Relaxed point defects in Tl2InGaTe4 (I-42m)

Each is one defect in a periodic cell, named by the atoms that it adds and removes. Nearby atoms may have rearranged, and its site needn't be the most stable one. Unless it was free, the lattice is the bulk crystal's, which may come from another functional.

Te in place of one Ga atom (Ga5In6Te25Tl12, charge +1), relaxed in r2SCAN+rVV10:
48
Lattice="-8.4941 8.4941 0 8.4941 8.4941 0 4.247 4.247 -10.5645" pbc="T T T"
Tl 4.285 16.922 -10.556
Ga 0.034 16.992 -10.487
Te 5.796 5.862 -8.997
Te -1.476 9.991 -8.96
Te 1.481 7.02 -8.949
Te 7.014 9.986 -8.9
Te 11.115 11.169 -8.878
Te 1.492 15.505 -8.849
Te 5.743 14.203 -8.742
Te 2.759 11.229 -8.641
In -0.037 8.475 -7.081
Tl 4.265 8.55 -7.075
Ga 4.278 12.727 -7.068
Tl 8.443 12.779 -7.07
In 8.447 8.481 -7.004
Te -4.218 12.726 -7.004
Tl 0.022 12.747 -7.024
Tl 4.245 16.949 -7.018
Te 2.777 14.214 -5.463
Te 5.741 11.266 -5.406
Te 2.735 5.852 -5.188
Te -1.48 6.988 -5.157
Te 1.49 9.951 -5.232
Te 1.503 18.485 -5.204
Te -2.621 11.141 -5.08
Te -1.495 15.475 -5.104
Ga 0.024 8.482 -3.551
In 4.205 12.723 -3.551
Tl -0.036 4.235 -3.511
Tl -4.263 8.416 -3.507
Tl 4.296 8.555 -3.503
Tl 0.069 12.767 -3.49
Ga 0.045 16.985 -3.544
In -4.282 12.699 -3.379
Te 7.023 10.001 -1.959
Te 1.477 7.012 -1.894
Te -1.484 9.962 -1.949
Te 1.493 15.507 -1.872
Te -2.779 5.734 -1.72
Te 2.749 11.262 -1.628
Te -2.755 14.218 -1.588
Te 2.723 2.734 -1.46
In 8.423 8.478 -0.09
Ga -4.235 4.261 -0.025
Tl -0.064 4.349 -0.033
Tl -4.161 8.446 -0.001
In -0.051 8.471 -0.014
Tl 4.169 8.523 -0.047

Te in place of one Tl atom (Ga6In6Te25Tl11, charge +1), relaxed in r2SCAN+rVV10:
48
Lattice="-8.4941 8.4941 0 8.4941 8.4941 0 4.247 4.247 -10.5645" pbc="T T T"
Tl 8.528 12.71 -10.329
Te 4.228 8.636 -9.313
Te 1.562 7.195 -9.053
Te -1.496 10.002 -9.051
Te 6.999 9.87 -9.037
Te 1.521 15.514 -8.993
Te 5.629 5.807 -8.823
Te 2.849 11.233 -8.792
Te 5.758 14.273 -8.836
Te 2.754 19.725 -8.727
Ga 4.183 4.278 -7.106
In -0.053 8.569 -7.119
Ga 4.399 12.744 -7.127
Tl -0.119 12.803 -7.131
In -0.03 16.867 -7.082
Tl 4.217 16.952 -7.084
Tl 8.498 12.784 -6.853
Tl 4.276 8.449 -6.166
Te 2.763 14.14 -5.59
Te -2.763 11.297 -5.529
Te 5.843 11.329 -5.455
Te 2.665 5.633 -5.425
Te 9.93 9.971 -5.31
Te 1.445 10.053 -5.28
Te -1.425 6.993 -5.238
Te -1.41 15.375 -5.143
Tl -4.242 8.478 -3.674
Ga 0.054 8.485 -3.612
In -4.281 12.642 -3.589
In 4.218 12.737 -3.629
Ga 0.045 16.972 -3.591
Tl 0.072 12.69 -3.511
Tl 0.037 4.217 -3.086
Tl 4.195 8.448 -3.09
Te 7.007 9.928 -1.982
Te -1.494 9.97 -2.032
Te 1.476 7.014 -1.899
Te 1.544 15.539 -1.926
Te -2.753 5.79 -1.835
Te -2.794 14.182 -1.755
Te -5.72 11.154 -1.673
Te 2.803 11.274 -1.667
Ga -4.215 4.377 -0.153
In 8.437 8.448 -0.101
Tl -4.205 8.468 -0.104
In 0.002 8.582 -0.131
Ga -4.217 12.644 -0.125
Tl -0.004 12.808 -0.089

Te in place of one In atom (Ga6In5Te25Tl12, charge +1), relaxed in r2SCAN+rVV10:
48
Lattice="-8.4941 8.4941 0 8.4941 8.4941 0 4.247 4.247 -10.5645" pbc="T T T"
Ga 0.024 8.506 -10.558
In 4.218 12.727 -10.551
Tl 0.063 12.722 -10.511
Tl 4.259 16.939 -10.529
Te 7.027 9.986 -8.978
Te 1.497 7.021 -8.918
Te -1.466 9.981 -8.929
Te 1.493 15.515 -8.92
Te 5.732 14.236 -8.728
Te 2.755 11.259 -8.631
Te -2.699 14.249 -8.573
Te 2.771 19.702 -8.551
In 8.449 8.488 -7.085
Tl 8.439 12.807 -7.058
In -0.023 8.474 -7.041
Tl 4.201 8.545 -7.041
Ga -4.201 12.733 -6.97
Tl 0.062 12.733 -6.978
Ga 4.275 12.753 -7.034
Tl 4.318 16.929 -7.012
Te 2.767 5.719 -5.416
Te 5.754 11.272 -5.368
Te 2.788 14.248 -5.402
Te -2.76 11.246 -5.338
Te 1.518 18.488 -5.28
Te 6.994 6.996 -5.19
Te 1.492 9.968 -5.19
Te -1.476 6.999 -5.113
Ga 0.013 16.996 -3.638
In 4.186 4.223 -3.496
Tl 0.045 4.282 -3.55
Tl 4.194 8.433 -3.545
Tl -4.223 8.524 -3.504
Ga 0.028 8.493 -3.513
Tl -0.079 12.68 -3.515
In 4.219 12.733 -3.519
Te 6.949 10.011 -2.083
Te 1.46 15.452 -1.99
Te -1.473 9.964 -1.884
Te 1.482 7.014 -1.849
Te -2.769 5.744 -1.675
Te -2.758 14.219 -1.691
Te -5.748 11.226 -1.582
Te 2.762 11.264 -1.599
Te -0.003 0.039 -0.034
Tl -0.013 4.317 -0.035
Tl 4.207 8.497 -0.027
Ga -4.215 12.735 -0.016

Ga in place of one Te atom (Ga7In6Te23Tl12, charge +1), relaxed in r2SCAN+rVV10:
48
Lattice="-8.4941 8.4941 0 8.4941 8.4941 0 4.247 4.247 -10.5645" pbc="T T T"
In 4.329 12.833 -10.556
Tl 8.745 12.656 -10.501
Ga 0.025 16.92 -10.528
Te -1.334 9.954 -8.98
Te 1.598 6.995 -8.866
Te 7.027 9.92 -8.928
Te 1.54 15.498 -8.901
Te 3.06 20.011 -8.798
Te 2.852 11.273 -8.671
Te 5.825 14.305 -8.726
Ga 4.375 6.105 -8.527
Tl 8.557 12.636 -7.054
Tl 0.116 12.748 -7.075
Ga 4.339 12.84 -7.084
Tl 4.271 17.148 -7.062
In 0.001 8.467 -7.009
In -0.038 16.887 -7.048
Ga 4.105 4.356 -6.772
Tl 4.234 8.742 -6.832
Te 2.771 14.233 -5.463
Te 5.728 11.3 -5.445
Te -2.801 11.355 -5.343
Te 2.532 5.675 -5.161
Te 9.92 9.949 -5.231
Te 1.453 9.997 -5.157
Te -1.56 15.393 -5.214
Te -1.496 6.986 -5.149
Ga 8.403 8.423 -3.609
Tl -4.375 8.489 -3.572
In 4.157 12.695 -3.555
Tl -0.062 4.091 -3.459
Ga -0.025 8.445 -3.509
Tl -0.073 12.768 -3.493
In 4.116 4.176 -3.403
Tl 4.127 8.344 -3.441
Te 6.856 9.911 -2.076
Te -1.46 9.978 -1.894
Te 1.461 15.549 -1.933
Te -2.723 5.709 -1.772
Te 1.471 7.008 -1.83
Te 2.822 11.218 -1.563
Te -2.778 14.155 -1.645
Te -5.786 11.139 -1.495
In 0.314 0.491 -0.247
Ga -4.11 4.247 -0.06
Tl -3.959 8.419 -0.08
Tl 0.067 4.441 -0.049
Tl 0.146 12.849 -0.009

Ga in place of one Te atom (Ga7In6Te23Tl12, charge +3), loosely relaxed in r2SCAN+rVV10:
48
Lattice="-8.4941 8.4941 0 8.4941 8.4941 0 4.247 4.247 -10.5645" pbc="T T T"
In 12.617 12.745 -10.459
Tl 4.345 16.944 -10.546
Te -1.378 10.041 -8.985
Te 7.076 9.953 -8.999
Te 1.485 15.478 -8.958
Te 1.355 6.981 -8.919
Te 5.772 14.178 -8.753
Te 2.64 19.563 -8.77
Te 2.789 11.21 -8.682
Ga 3.863 6.016 -8.2
Tl 0.09 12.688 -7.058
Ga 4.277 12.731 -7.076
Tl 8.329 12.671 -7.054
Tl 4.326 16.717 -7.103
In -0.026 16.916 -7.111
In -0.059 8.535 -7.021
Tl 4.318 8.826 -6.999
Ga -5.097 11.637 -6.367
Te 2.825 5.643 -5.603
Te 2.789 14.22 -5.458
Te -2.726 11.149 -5.425
Te 5.75 11.234 -5.428
Te 1.522 18.433 -5.271
Te 1.571 9.954 -5.24
Te -1.437 6.987 -5.128
Te 7.089 7.097 -5.054
Tl 0.114 4.272 -3.568
Tl -4.084 8.63 -3.6
In 4.279 12.778 -3.564
In -3.985 12.851 -3.561
Ga 0.108 8.466 -3.544
Tl 0.196 12.865 -3.5
Tl 4.358 8.593 -3.423
Ga 0.065 17.028 -3.375
Te 1.552 6.958 -1.903
Te -1.332 10.011 -1.937
Te -2.608 5.728 -1.758
Te 7.1 10.099 -1.838
Te -5.593 11.364 -1.756
Te -2.591 14.315 -1.686
Te 1.579 15.698 -1.691
Te 2.81 11.338 -1.64
Tl -3.978 8.52 -0.184
Ga -4.167 4.381 -0.106
In 0.031 8.442 -0.05
Ga -4.121 12.779 -0.081
Tl 0.086 4.333 -0.013
Tl 4.153 8.493 -0.041

Ga in place of one Te atom (Ga7In6Te23Tl12, charge -1), loosely relaxed in r2SCAN+rVV10:
48
Lattice="-8.4941 8.4941 0 8.4941 8.4941 0 4.247 4.247 -10.5645" pbc="T T T"
In 4.324 12.774 -10.56
Tl 8.844 12.68 -10.509
In -3.755 13.008 -10.519
Te -1.412 9.929 -8.987
Te 7.057 9.985 -8.968
Te 1.596 7.028 -8.872
Te 1.466 15.492 -8.891
Te 2.85 11.234 -8.668
Te 5.748 14.313 -8.719
Te 2.898 19.805 -8.746
Ga 4.9 6.438 -8.534
Ga 4.304 4.444 -7.063
Tl -0.078 12.684 -7.096
Tl 8.6 12.677 -7.091
Ga 4.302 12.816 -7.071
In -0.05 8.43 -7.04
In 8.398 8.435 -7.043
Tl 4.113 17.123 -7.042
Tl 4.176 8.674 -6.728
Te 2.7 14.196 -5.474
Te -2.814 11.282 -5.417
Te 5.762 11.385 -5.392
Te 2.584 5.658 -5.302
Te 9.872 9.927 -5.178
Te 1.374 10.042 -5.211
Te -1.561 15.41 -5.17
Te -1.508 6.986 -5.128
Tl -4.384 8.461 -3.575
In 4.128 4.169 -3.532
Ga -0.039 8.487 -3.523
Tl -0.118 12.68 -3.493
In 4.134 12.747 -3.54
Ga -0.072 16.882 -3.505
Tl 0.031 4.218 -3.402
Tl 4.18 8.586 -3.438
Te 1.531 7.085 -1.898
Te -1.509 9.934 -1.861
Te 6.995 9.877 -1.897
Te 1.474 15.407 -1.939
Te -2.769 5.733 -1.744
Te -2.806 14.165 -1.733
Te -5.735 11.163 -1.554
Te 2.801 11.227 -1.579
Tl 0.16 4.314 -0.053
Ga -4.13 4.222 -0.033
Tl -4.074 8.381 -0.048
Ga -4.213 12.709 -0.005
Tl -0.003 12.921 -0.003

Ga in place of one Te atom (Ga7In6Te23Tl12, charge -3), loosely relaxed in r2SCAN+rVV10:
48
Lattice="-8.4941 8.4941 0 8.4941 8.4941 0 4.247 4.247 -10.5645" pbc="T T T"
Ga 0.064 8.547 -10.554
In 4.217 12.751 -10.554
Ga 0.095 17.069 -10.544
Tl 4.285 17.284 -10.504
In 4.653 4.805 -10.449
Tl -0.041 12.991 -10.323
Te 7.076 10.173 -9.067
Te 1.486 7.03 -8.886
Te -1.426 10.012 -8.919
Te 1.601 15.602 -8.929
Te 11.477 11.496 -8.746
Te 5.744 14.233 -8.73
Te 2.756 11.273 -8.633
Ga -2.226 14.328 -8.503
In 7.806 7.921 -7.364
Tl 4.336 8.137 -7.22
Tl 8.686 12.502 -7.134
Ga 4.296 12.757 -7.054
Ga -3.934 13.04 -7.101
In -0.124 8.391 -7.014
Tl 4.005 17.147 -7.004
Tl -0.143 12.664 -6.846
Te 2.725 5.739 -5.378
Te 5.696 11.207 -5.416
Te 2.783 14.211 -5.431
Te 1.233 18.211 -5.436
Te -2.844 11.201 -5.325
Te 1.446 9.873 -5.198
Te -1.577 6.954 -5.099
Te -1.581 15.308 -4.855
Tl -0.043 4.026 -3.675
Tl 4.155 8.47 -3.67
In 4.152 4.217 -3.535
Ga -0.056 8.442 -3.519
In 4.193 12.67 -3.533
Ga -0.004 16.907 -3.491
Tl -4.407 8.518 -3.399
Tl -0.005 12.539 -3.438
Te 1.468 7.027 -1.868
Te -1.525 9.943 -1.889
Te 7.047 10.002 -1.944
Te 1.494 15.558 -1.798
Te -2.766 5.719 -1.728
Te -2.744 14.198 -1.75
Te 2.739 2.807 -1.541
Te 2.77 11.263 -1.533
Tl 0.045 4.337 -0.088
Tl 4.476 8.495 -0.127

Ga in place of one Te atom (Ga7In6Te23Tl12, charge +2, atomic moments summing to 0.6 μB), relaxed in r2SCAN+rVV10:
48
Lattice="-8.4941 8.4941 0 8.4941 8.4941 0 4.247 4.247 -10.5645" pbc="T T T"
In 4.439 4.509 -10.367
Te -1.388 9.997 -8.984
Te 7.079 9.956 -8.983
Te 1.425 6.957 -8.914
Te 1.493 15.463 -8.939
Te 2.737 19.659 -8.867
Te 5.799 14.185 -8.757
Te 2.785 11.246 -8.682
Ga 4.081 6.248 -8.102
Tl 4.304 16.759 -7.152
Tl 8.39 12.645 -7.104
Tl 0.021 12.659 -7.068
Ga 4.295 12.758 -7.08
In 0.003 16.938 -7.097
In -0.046 8.485 -7.035
Tl 4.283 8.928 -6.96
Ga -5.1 11.677 -6.438
Te 2.802 5.624 -5.54
Te 2.783 14.22 -5.459
Te -2.773 11.123 -5.397
Te 5.762 11.276 -5.406
Te 1.534 18.441 -5.258
Te 1.519 9.961 -5.229
Te -1.462 6.969 -5.139
Te -1.426 15.56 -5.103
Tl 0.068 4.231 -3.594
Tl -4.158 8.557 -3.602
Ga 0.062 8.449 -3.541
Tl 4.352 8.581 -3.458
In -4.097 12.782 -3.522
In 4.263 12.793 -3.545
Tl 0.169 12.862 -3.528
Ga 0.019 16.971 -3.378
Te 1.534 6.957 -1.907
Te -1.37 9.991 -1.926
Te 7.079 10.045 -1.868
Te 1.539 15.604 -1.754
Te -2.625 5.727 -1.73
Te -5.655 11.301 -1.665
Te -2.635 14.257 -1.703
Te 2.819 11.307 -1.641
Tl -4.045 8.507 -0.183
Ga -4.153 4.326 -0.081
In 0.044 8.461 -0.051
Tl 4.26 8.464 -0.082
Ga -4.132 12.753 -0.052
Tl 0.088 4.319 -0.03
Tl 0.075 12.753 -0.015

Ga in place of one Te atom (Ga7In6Te23Tl12, charge -2, atomic moments summing to 0.4 μB), loosely relaxed in r2SCAN+rVV10:
48
Lattice="-8.4941 8.4941 0 8.4941 8.4941 0 4.247 4.247 -10.5645" pbc="T T T"
In 4.699 4.717 -10.487
In 4.25 12.744 -10.55
Ga 0.083 17.057 -10.547
Tl 4.296 17.26 -10.498
Tl 0.008 12.936 -10.435
Te 7.077 10.128 -9.012
Te 1.491 7.031 -8.889
Te -1.429 9.994 -8.934
Te 1.594 15.581 -8.94
Te 2.747 11.253 -8.652
Te 5.752 14.219 -8.706
Te 2.998 19.975 -8.749
Ga -2.369 14.51 -8.494
In 7.924 7.988 -7.292
Tl 4.215 8.392 -7.183
Tl 8.677 12.509 -7.097
Ga 4.279 12.743 -7.054
Ga -3.928 13.003 -7.084
In -0.133 8.38 -7.025
Tl 4.022 17.136 -7.008
Tl -0.135 12.67 -6.913
Te 2.763 5.734 -5.396
Te 5.683 11.212 -5.406
Te 2.752 14.174 -5.434
Te 1.237 18.209 -5.417
Te -2.814 11.199 -5.321
Te 1.416 9.9 -5.209
Te -1.575 6.936 -5.103
Te -1.614 15.319 -4.893
Tl -0.027 4.051 -3.66
Tl 4.143 8.464 -3.579
In 4.168 4.216 -3.533
Ga -0.066 8.424 -3.521
Tl -4.414 8.513 -3.481
In 4.18 12.675 -3.524
Ga -0.028 16.885 -3.497
Tl -0.022 12.589 -3.411
Te 1.46 7.002 -1.873
Te -1.511 9.924 -1.875
Te 7.054 9.98 -1.92
Te 1.517 15.512 -1.849
Te -2.762 5.717 -1.735
Te -2.747 14.204 -1.741
Te 2.752 2.794 -1.544
Te 2.773 11.245 -1.536
Tl 0.056 4.334 -0.091
Tl 4.506 8.522 -0.078
Ga -4.179 4.284 0

Tl in place of one Te atom (Ga6In6Te23Tl13, charge +1), loosely relaxed in r2SCAN+rVV10:
48
Lattice="-8.4941 8.4941 0 8.4941 8.4941 0 4.247 4.247 -10.5645" pbc="T T T"
Tl 4.277 8.549 -10.559
Tl 8.779 12.729 -10.494
Te 7.018 9.947 -8.972
Te -1.416 10.006 -9.019
Te 1.541 7.048 -8.926
Te 1.498 15.52 -8.937
Te 3.049 19.976 -8.945
Te 5.742 14.26 -8.796
Te 2.778 11.267 -8.74
Tl 5.258 5.418 -7.501
Tl 4.278 16.859 -7.166
In -0.061 8.472 -7.104
In 8.464 8.465 -7.095
Tl 0.13 12.661 -7.139
Ga 4.267 12.788 -7.124
Tl 8.288 12.77 -7.096
Tl 4.069 8.733 -6.944
Ga 3.177 3.198 -6.405
Te 5.688 11.292 -5.464
Te 2.735 14.223 -5.505
Te 2.64 5.635 -5.421
Te -2.881 11.229 -5.415
Te -1.51 6.987 -5.192
Te 1.423 10.001 -5.241
Te 9.914 9.991 -5.232
Te 7.033 7.048 -5.125
Tl -4.308 8.521 -3.628
Ga -0.011 8.454 -3.563
In 4.19 12.769 -3.574
Tl -0.025 4.209 -3.476
In 4.273 4.344 -3.507
Tl 0.054 12.816 -3.514
Tl 4.235 8.624 -3.433
Ga -0.086 16.898 -3.33
Te 1.507 7.009 -1.935
Te -1.451 9.987 -1.949
Te 6.966 10.012 -1.92
Te 1.559 15.493 -1.922
Te -2.717 5.74 -1.765
Te 5.766 5.771 -1.675
Te -5.695 11.266 -1.673
Te 2.802 11.27 -1.63
Tl -4.06 8.485 -0.164
In 0.72 0.722 -0.054
Ga -4.149 4.268 -0.053
In 0.035 8.509 -0.088
Ga -4.201 12.75 -0.032
Tl 0.068 12.935 -0.042

Tl in place of one Te atom (Ga6In6Te23Tl13, charge +3), relaxed in r2SCAN+rVV10:
48
Lattice="-8.4941 8.4941 0 8.4941 8.4941 0 4.247 4.247 -10.5645" pbc="T T T"
Tl 4.34 16.791 -10.527
Ga 0.09 17.02 -10.546
Te -1.418 10.034 -8.998
Te 7.042 9.992 -8.975
Te 1.457 7.001 -8.926
Te 1.45 15.465 -8.901
Te 2.74 11.263 -8.679
Te 5.76 14.188 -8.746
Te 11.078 11.095 -8.649
Tl 4.501 5.845 -8.281
In -0.029 8.527 -7.069
In 8.427 8.463 -7.096
Tl 0.05 12.695 -7.051
Ga 4.254 12.749 -7.067
Tl 4.334 16.789 -7.097
Tl 8.336 12.771 -7.047
Tl 4.178 8.87 -6.945
Ga -5.06 11.808 -6.318
Te 2.78 14.254 -5.462
Te 2.799 5.717 -5.435
Te -2.732 11.211 -5.358
Te 5.745 11.282 -5.416
Te 1.543 18.485 -5.319
Te 1.531 9.995 -5.235
Te -1.439 7.025 -5.133
Te 7.054 7.117 -5.061
Tl 0.122 4.364 -3.577
Tl -4.048 8.646 -3.589
In 4.263 12.813 -3.563
Ga 0.102 8.493 -3.537
In -4.077 12.873 -3.498
Tl 0.187 12.91 -3.531
Ga 0.13 17.075 -3.484
Tl 4.397 8.674 -3.413
Te 1.546 6.992 -1.888
Te -1.354 10.023 -1.923
Te 7.156 10.095 -1.873
Te 1.634 15.596 -1.886
Te -2.645 5.744 -1.732
Te -5.604 11.367 -1.675
Te 2.807 11.337 -1.647
Te -2.604 14.292 -1.599
In -0.579 16.346 -0.427
Tl -4.041 8.519 -0.16
Ga -4.161 4.332 -0.058
Tl 0.021 4.417 -0.017
In 0.006 8.451 -0.041
Tl 4.094 8.585 -0.029

Tl in place of one Te atom (Ga6In6Te23Tl13, charge -1), relaxed in r2SCAN+rVV10:
48
Lattice="-8.4941 8.4941 0 8.4941 8.4941 0 4.247 4.247 -10.5645" pbc="T T T"
Tl 8.871 12.724 -10.553
In -3.78 12.913 -10.483
Tl 4.164 17.068 -10.539
Te -1.488 9.915 -8.974
Te 7.066 10.146 -8.966
Te 1.559 7.061 -8.899
Te 1.274 15.464 -8.881
Te 2.71 11.318 -8.69
Te 5.733 14.264 -8.712
Te 2.893 19.767 -8.739
Tl 5.932 6.449 -8.528
In -0.094 8.404 -7.05
Tl 8.718 12.685 -7.071
Ga -3.933 12.793 -7.125
Ga 4.249 12.801 -7.072
In 8.321 8.529 -7.014
Tl -0.219 12.56 -7.03
Tl 4.074 17.092 -7.043
Tl 4.038 8.754 -6.933
Te 2.795 5.696 -5.452
Te 2.676 14.168 -5.456
Te 5.697 11.306 -5.422
Te -2.802 11.087 -5.272
Te 9.92 9.92 -5.168
Te 1.389 9.972 -5.211
Te -1.51 6.924 -5.132
Te 6.939 6.971 -5.077
In 4.143 4.176 -3.559
Tl -4.385 8.369 -3.562
Tl 0.057 4.195 -3.529
Ga -0.047 8.432 -3.522
Tl 4.299 8.555 -3.469
Tl -0.126 12.624 -3.496
In 4.12 12.693 -3.541
Ga -0.02 16.908 -3.445
Te 1.483 15.32 -1.964
Te 1.51 7.037 -1.884
Te -1.526 9.907 -1.879
Te 7.044 9.948 -1.865
Te -2.776 5.682 -1.737
Te -2.794 14.164 -1.742
Te 2.679 2.774 -1.577
Te 2.763 11.205 -1.567
Tl -4.318 8.399 -0.128
Ga -4.19 4.216 -0.022
Ga 4.211 4.291 -0.014
Tl 0.044 4.492 -0.044
In 0.037 8.528 -0.008

Tl in place of one Te atom (Ga6In6Te23Tl13, charge -3), loosely relaxed in r2SCAN+rVV10:
48
Lattice="-8.4941 8.4941 0 8.4941 8.4941 0 4.247 4.247 -10.5645" pbc="T T T"
In 4.258 12.666 -10.558
Tl -0.032 12.818 -10.48
In -3.866 13.02 -10.461
Ga 8.524 16.941 -10.546
Tl 4.188 17.139 -10.528
Te 7.068 10.17 -9.048
Te -1.46 9.95 -8.941
Te 1.51 15.547 -8.9
Te 1.473 6.993 -8.84
Te 5.753 14.215 -8.751
Te 11.329 11.339 -8.735
Te 2.722 11.25 -8.631
Tl -2.179 14.732 -8.58
Ga 4.468 4.484 -7.156
Tl 4.196 8.484 -7.135
In 8.307 8.496 -7.086
Tl 8.673 12.654 -7.115
Ga 4.267 12.782 -7.073
Tl 4.07 17.07 -7.051
In -0.13 8.416 -6.995
Tl -0.129 12.648 -6.846
Te 2.742 14.222 -5.472
Te 5.688 11.266 -5.438
Te 2.695 5.773 -5.347
Te -2.863 11.156 -5.314
Te 1.451 9.919 -5.197
Te 1.466 18.375 -5.195
Te -1.586 6.967 -5.077
Te -1.497 15.417 -5.052
Tl -0.072 4.1 -3.635
In 4.136 4.214 -3.564
Tl 4.218 8.487 -3.627
Ga -0.035 8.444 -3.491
Tl -0.1 12.549 -3.465
In 4.125 12.681 -3.54
Ga 0.041 16.895 -3.464
Tl -4.302 8.49 -3.416
Te 7.031 9.954 -1.955
Te 1.517 6.99 -1.877
Te 1.498 15.365 -1.898
Te -1.528 9.909 -1.816
Te -2.743 14.204 -1.8
Te -2.767 5.644 -1.701
Te 2.709 2.798 -1.571
Te 2.757 11.192 -1.554
Tl -0.047 4.192 -0.115
Tl 4.451 8.422 -0.127
Ga 4.305 4.307 -0.015

Tl in place of one Te atom (Ga6In6Te23Tl13, charge +2, atomic moments summing to 0.6 μB), relaxed in r2SCAN+rVV10:
48
Lattice="-8.4941 8.4941 0 8.4941 8.4941 0 4.247 4.247 -10.5645" pbc="T T T"
In 4.414 4.484 -10.425
Te 1.533 7.049 -8.963
Te -1.428 10.014 -9.015
Te 7.028 9.97 -8.992
Te 1.469 15.519 -8.931
Te 2.743 19.688 -8.853
Te 5.756 14.254 -8.781
Te 2.792 11.285 -8.738
Tl -2.997 13.928 -7.414
Tl 4.293 16.821 -7.157
In -0.045 8.466 -7.12
In 8.449 8.488 -7.104
Tl 0.218 12.589 -7.125
Tl 8.304 12.749 -7.109
Ga 4.285 12.781 -7.106
Tl 4.111 8.742 -7.039
Ga 3.22 3.22 -6.384
Te 2.722 5.664 -5.493
Te 2.743 14.235 -5.497
Te -2.852 11.228 -5.43
Te 5.715 11.28 -5.445
Te 1.461 9.994 -5.27
Te -1.489 6.998 -5.19
Te 9.943 9.986 -5.234
Te 7.052 7.123 -5.073
Tl -4.247 8.506 -3.623
Ga 0.011 8.484 -3.581
In 4.214 12.779 -3.585
Tl 0.007 4.288 -3.54
In 4.278 4.345 -3.494
Tl 4.262 8.619 -3.484
Tl 0.076 12.865 -3.542
Ga 8.498 8.523 -3.326
Te -1.437 10.019 -1.974
Te 1.509 7.034 -1.939
Te -2.72 5.774 -1.777
Te 7.018 10.059 -1.842
Te 1.539 15.572 -1.808
Te 5.799 5.802 -1.712
Te 2.794 11.303 -1.652
Te -5.684 11.293 -1.648
Tl -4.057 8.538 -0.162
Ga -4.158 4.299 -0.068
Tl 0.014 4.388 -0.076
In 0.027 8.54 -0.095
Ga -4.173 12.782 -0.053
Tl 4.326 8.546 -0.004
Tl 0.065 12.763 -0.047

Tl in place of one Te atom (Ga6In6Te23Tl13, charge -2, atomic moments summing to 0.4 μB), loosely relaxed in r2SCAN+rVV10:
48
Lattice="-8.4941 8.4941 0 8.4941 8.4941 0 4.247 4.247 -10.5645" pbc="T T T"
In 4.249 12.711 -10.555
Tl -0.068 12.788 -10.495
In -3.937 12.974 -10.45
Tl 4.184 17.155 -10.531
Te 7.069 10.081 -8.982
Te 1.479 7.02 -8.885
Te -1.48 9.952 -8.944
Te 1.522 15.564 -8.908
Te 5.734 14.228 -8.727
Te 2.813 19.78 -8.707
Tl 6.172 6.242 -8.638
Te 2.735 11.257 -8.643
Ga -3.995 12.933 -7.176
Tl 4.183 8.524 -7.102
In 8.395 8.483 -7.06
Tl 8.679 12.659 -7.092
Ga 4.272 12.767 -7.061
In -0.116 8.412 -7.019
Tl 4.119 17.116 -7.033
Tl -0.157 12.678 -6.946
Te 2.721 5.727 -5.387
Te 5.699 11.249 -5.422
Te 2.744 14.195 -5.449
Te -2.809 11.156 -5.322
Te 1.441 9.916 -5.209
Te 1.455 18.407 -5.165
Te -1.543 6.958 -5.088
Te -1.496 15.477 -5.108
Tl -0.03 4.156 -3.585
In 4.155 4.193 -3.581
Tl 4.196 8.453 -3.57
Tl -4.315 8.445 -3.463
Ga -0.024 8.447 -3.5
Tl -0.064 12.632 -3.481
In 4.147 12.662 -3.537
Ga 0.008 16.915 -3.443
Te 1.484 6.985 -1.863
Te -1.517 9.921 -1.857
Te 6.984 9.946 -1.934
Te 1.482 15.385 -1.898
Te -2.766 14.19 -1.773
Te -2.794 5.679 -1.712
Te 2.758 2.773 -1.565
Te 2.742 11.2 -1.576
Tl -0.019 4.16 -0.101
Tl 4.504 8.433 -0.047
Ga 4.259 12.715 -0.007
Ga -4.193 12.786 -0.012

In in place of one Te atom (Ga6In7Te23Tl12, charge +1), relaxed in r2SCAN+rVV10:
48
Lattice="-8.4941 8.4941 0 8.4941 8.4941 0 4.247 4.247 -10.5645" pbc="T T T"
Tl 8.69 12.687 -10.486
Te -1.424 9.987 -9.002
Te 1.546 7.033 -8.926
Te 6.937 9.792 -8.928
Te 1.469 15.458 -8.921
Te 5.771 14.266 -8.752
Te 3.165 20.107 -8.809
Te 2.782 11.268 -8.696
In 5.701 6.033 -8.4
In -0.04 8.465 -7.085
Ga 4.305 12.799 -7.096
Tl 8.58 12.758 -7.081
Tl 4.269 17.173 -7.077
Tl 0.106 12.696 -7.035
In -0.007 16.915 -7.027
Tl 4.062 8.691 -6.905
Ga 4.297 4.329 -6.794
Te 5.702 11.26 -5.461
Te 2.735 14.204 -5.493
Te 2.678 5.728 -5.305
Te 9.942 9.999 -5.253
Te -2.761 11.258 -5.276
Te -1.498 6.963 -5.198
Te 1.42 9.988 -5.204
Te -1.526 15.435 -5.153
Tl -4.368 8.456 -3.59
Ga 8.465 8.474 -3.582
In 4.107 12.643 -3.581
Tl -0.084 4.158 -3.52
Ga -0.032 8.427 -3.543
Tl -0.115 12.724 -3.456
In 4.143 4.203 -3.448
Tl 4.175 8.406 -3.448
Te 6.943 9.943 -1.989
Te 1.503 15.497 -1.992
Te 1.465 6.985 -1.877
Te -1.484 9.934 -1.908
Te -2.806 5.684 -1.791
Te -5.804 11.156 -1.628
Te 2.761 11.19 -1.575
Te -2.81 14.166 -1.622
In 0.439 0.45 -0.23
Tl -0.12 4.381 -0.108
Tl -4.071 8.407 -0.12
In 0.047 8.531 -0.025
Ga -4.28 12.631 -0.007
Ga 4.301 12.717 -0.046
Tl 0.087 12.868 0.001
